Relaxed structures: P4/mmm K2PdCl4(001) on P41212 SiO2(001)

1 cell of K2PdCl4(001) on 2 of SiO2(001), with [100] along [110]; the film is strained by +0.0% and +0.0% in the plane and +0.1% along its normal. The learned potential PET-MAD placed the film on the substrate, for up to three pairs of terminations. DFT then relaxed up to 6 Å on each side of the interface, with the rest of the substrate held and the rest of the film rigid, and the same atoms of each slab alone.

The interface (20 Cl, 10 K, 44 O, 5 Pd and 22 Si atoms), relaxed in r2SCAN+rVV10:
101
Lattice="4.9536 4.9536 0 -4.9536 4.9536 0 0 0 51.84" pbc="T T F"
O -0.788 1.311 6.674
O -0.788 6.264 6.674
Si 0.475 0.944 7.419
Si 0.475 5.897 7.419
O -3.851 4.433 7.586
O 1.103 4.433 7.586
O 1.343 1.916 8.354
O 1.343 6.87 8.354
Si -3.424 3.457 8.805
Si 1.529 3.457 8.805
O -1.89 3.669 9.242
O 3.064 3.669 9.242
O 0.587 3.775 10.084
O 0.587 8.728 10.084
Si -0.954 3.99 10.517
Si -0.954 8.944 10.517
O -1.163 5.53 10.955
O 3.791 5.529 10.955
O -1.302 3.046 11.775
O -1.302 7.999 11.775
Si -1.513 1.513 12.225
Si -1.513 6.466 12.225
O -3.046 6.256 12.675
O 1.908 6.256 12.675
O -0.569 1.174 13.489
O -0.569 6.128 13.489
Si 0.964 0.964 13.938
Si 0.964 5.918 13.938
O -3.779 4.385 14.388
O 1.174 4.385 14.388
O 1.302 1.908 15.202
O 1.303 6.862 15.202
Si -3.441 3.441 15.652
Si 1.513 3.441 15.652
O -1.908 3.651 16.102
O 3.046 3.651 16.102
O 0.569 3.779 16.916
O 0.569 8.733 16.916
Si -0.964 3.989 17.366
Si 3.989 3.989 17.366
O -1.174 5.523 17.816
O 3.779 5.523 17.816
O -1.302 3.046 18.63
O -1.302 7.999 18.63
Si -1.513 1.513 19.08
Si -1.513 6.466 19.08
O 1.884 6.238 19.421
O -3.032 6.246 19.603
O -0.602 1.141 20.343
O -0.545 6.152 20.343
Si 1.002 5.891 20.719
Si 0.922 0.94 20.83
O 1.174 4.34 21.132
O -3.836 4.361 21.29
O 1.52 6.804 21.948
O 1.128 1.899 22.113
Si 1.501 3.439 22.437
Si 1.489 8.322 22.508
O 3.054 3.527 22.803
O -1.967 3.743 23.02
O -0.971 6.159 23.645
O 0.56 3.983 23.664
O 0.481 8.37 23.751
Si -0.911 4.598 23.872
Si -1.041 7.777 24.051
K 3.186 5.695 25.396
O -1.632 8.14 25.424
Cl -1.476 4.148 25.866
Cl 0.663 6.415 27.045
Pd 0.572 4.114 27.104
Cl 0.456 1.799 27.3
Cl 2.485 4.148 28.274
K -1.679 6.44 29.284
K -1.689 1.748 29.55
Cl 0.824 1.8 31.505
Cl -1.465 4.148 31.502
Pd 0.852 4.118 31.502
Cl 3.169 4.087 31.501
Cl 0.884 6.435 31.503
K -1.624 1.641 33.51
K -1.622 6.594 33.511
Cl 0.824 1.8 35.52
Cl -1.465 4.148 35.516
Pd 0.852 4.118 35.516
Cl 3.169 4.087 35.515
Cl 0.884 6.435 35.517
K -1.624 1.641 37.525
K -1.622 6.594 37.525
Cl 0.824 1.8 39.534
Cl -1.465 4.148 39.531
Pd 0.852 4.118 39.531
Cl 3.169 4.087 39.529
Cl 0.884 6.435 39.532
K -1.627 6.591 41.498
K -1.623 1.642 41.605
Pd 0.851 4.115 43.523
Cl 3.169 4.109 43.547
Cl 0.843 1.796 43.58
Cl -1.465 4.118 43.576
Cl 0.866 6.434 43.567
K -1.615 6.606 45.272

The strained slab of P4/mmm K2PdCl4(001) alone (20 Cl, 10 K and 5 Pd atoms), relaxed in r2SCAN+rVV10:
35
Lattice="4.9536 4.9536 0 -4.9536 4.9536 0 0 0 33.6" pbc="T T F"
K 2.979 6.445 7.096
Cl -1.828 3.981 8.746
Cl 0.482 6.292 8.736
Cl 0.493 1.662 8.779
Pd 0.487 3.977 8.786
Cl 2.803 3.971 8.772
K -1.979 6.445 10.71
K 2.958 6.456 10.823
Cl 0.46 1.651 12.787
Cl 2.805 3.938 12.782
Cl -1.828 3.998 12.784
Pd 0.489 3.968 12.783
Cl 0.52 6.286 12.785
K -1.986 6.444 14.792
K 2.965 6.446 14.792
Cl 0.46 1.651 16.801
Cl 2.805 3.938 16.797
Cl -1.828 3.998 16.798
Pd 0.489 3.968 16.798
Cl 0.52 6.286 16.799
K -1.986 6.444 18.807
K 2.965 6.446 18.806
Cl 0.46 1.651 20.816
Cl 2.805 3.938 20.811
Cl -1.828 3.998 20.812
Pd 0.489 3.968 20.812
Cl 0.52 6.286 20.813
K -1.991 6.441 22.779
K 2.967 6.447 22.886
Pd 0.488 3.966 24.804
Cl 2.806 3.96 24.829
Cl 0.502 6.285 24.849
Cl 0.479 1.647 24.861
Cl -1.829 3.969 24.858
K -1.979 6.457 26.554

The interface (20 Cl, 10 K, 44 O, 5 Pd and 22 Si atoms), relaxed in r2SCAN+rVV10:
101
Lattice="4.9536 4.9536 0 -4.9536 4.9536 0 0 0 53.76" pbc="T T F"
O -1.911 6.255 6.904
O 3.043 6.255 6.904
Si -3.047 5.896 7.83
Si 1.907 5.896 7.83
O -3.693 4.457 8.129
O 1.261 4.457 8.129
O 1.221 1.936 8.901
O 1.221 6.889 8.901
Si -3.45 3.454 9.376
Si 1.504 3.454 9.376
O -1.915 3.633 9.849
O 3.039 3.633 9.849
O 0.56 3.786 10.637
O 0.56 8.74 10.637
Si -0.968 3.989 11.104
Si 3.986 3.989 11.104
O -1.185 5.525 11.547
O 3.769 5.525 11.547
O -1.302 3.046 12.369
O -1.302 7.999 12.369
Si -1.513 1.513 12.819
Si -1.513 6.466 12.819
O -3.046 6.256 13.268
O 1.908 6.256 13.268
O -0.569 1.174 14.082
O -0.569 6.128 14.082
Si 0.964 0.964 14.532
Si 0.964 5.918 14.532
O -3.779 4.385 14.982
O 1.174 4.385 14.982
O 1.302 1.908 15.796
O 1.303 6.862 15.796
Si -3.441 3.441 16.246
Si 1.513 3.441 16.246
O -1.908 3.651 16.696
O 3.046 3.651 16.696
O 0.569 3.779 17.51
O 0.569 8.733 17.51
Si -0.964 3.989 17.96
Si 3.989 3.989 17.96
O -1.174 5.523 18.41
O 3.779 5.523 18.41
O -1.302 3.046 19.224
O -1.302 7.999 19.224
Si -1.513 1.513 19.674
Si -1.513 6.466 19.674
O 1.902 6.303 20.12
O -3.053 6.38 20.165
O -0.574 1.072 20.925
O -0.581 6.068 20.92
Si 0.966 0.991 21.393
Si 0.957 5.978 21.394
O -3.492 4.538 21.949
O 1.266 4.495 21.923
O 0.998 2.117 22.639
O 1.199 6.974 22.611
Si -3.271 3.453 23.157
Si 1.773 3.607 23.169
O -1.655 3.3 23.391
O 3.336 3.734 23.352
Si -0.367 2.481 23.897
O -0.69 1.04 24.393
O 0.72 3.577 24.425
O 0.813 8.838 24.41
Si 4.202 4.331 24.744
O 3.439 3.958 25.999
K 1.704 5.239 27.456
Cl -0.881 5.552 28.941
Cl 1.452 7.882 28.899
Pd -0.86 7.866 29.074
Cl 1.779 2.884 29.212
Cl 4.112 5.229 29.201
K -3.288 5.331 31.005
K 1.585 5.429 31.107
Cl 1.767 2.886 33.076
Cl 4.052 5.234 33.078
Cl -0.842 5.552 33.08
Pd -0.87 7.87 33.077
Cl 1.447 7.9 33.077
K -3.349 5.392 35.086
K 1.607 5.394 35.086
Cl 1.767 2.886 37.09
Cl 4.052 5.234 37.093
Cl -0.842 5.552 37.095
Pd -0.87 7.87 37.091
Cl 1.447 7.9 37.092
K -3.349 5.392 39.1
K 1.607 5.394 39.1
Cl 1.767 2.886 41.105
Cl 4.052 5.234 41.107
Cl -0.842 5.552 41.109
Pd -0.87 7.87 41.106
Cl 1.447 7.9 41.106
K -3.344 5.389 43.073
K 1.605 5.394 43.18
Cl 1.766 2.908 45.123
Cl 4.07 5.233 45.142
Pd -0.869 7.867 45.098
Cl -0.861 5.548 45.155
Cl 1.447 7.87 45.152
K -3.357 5.404 46.847
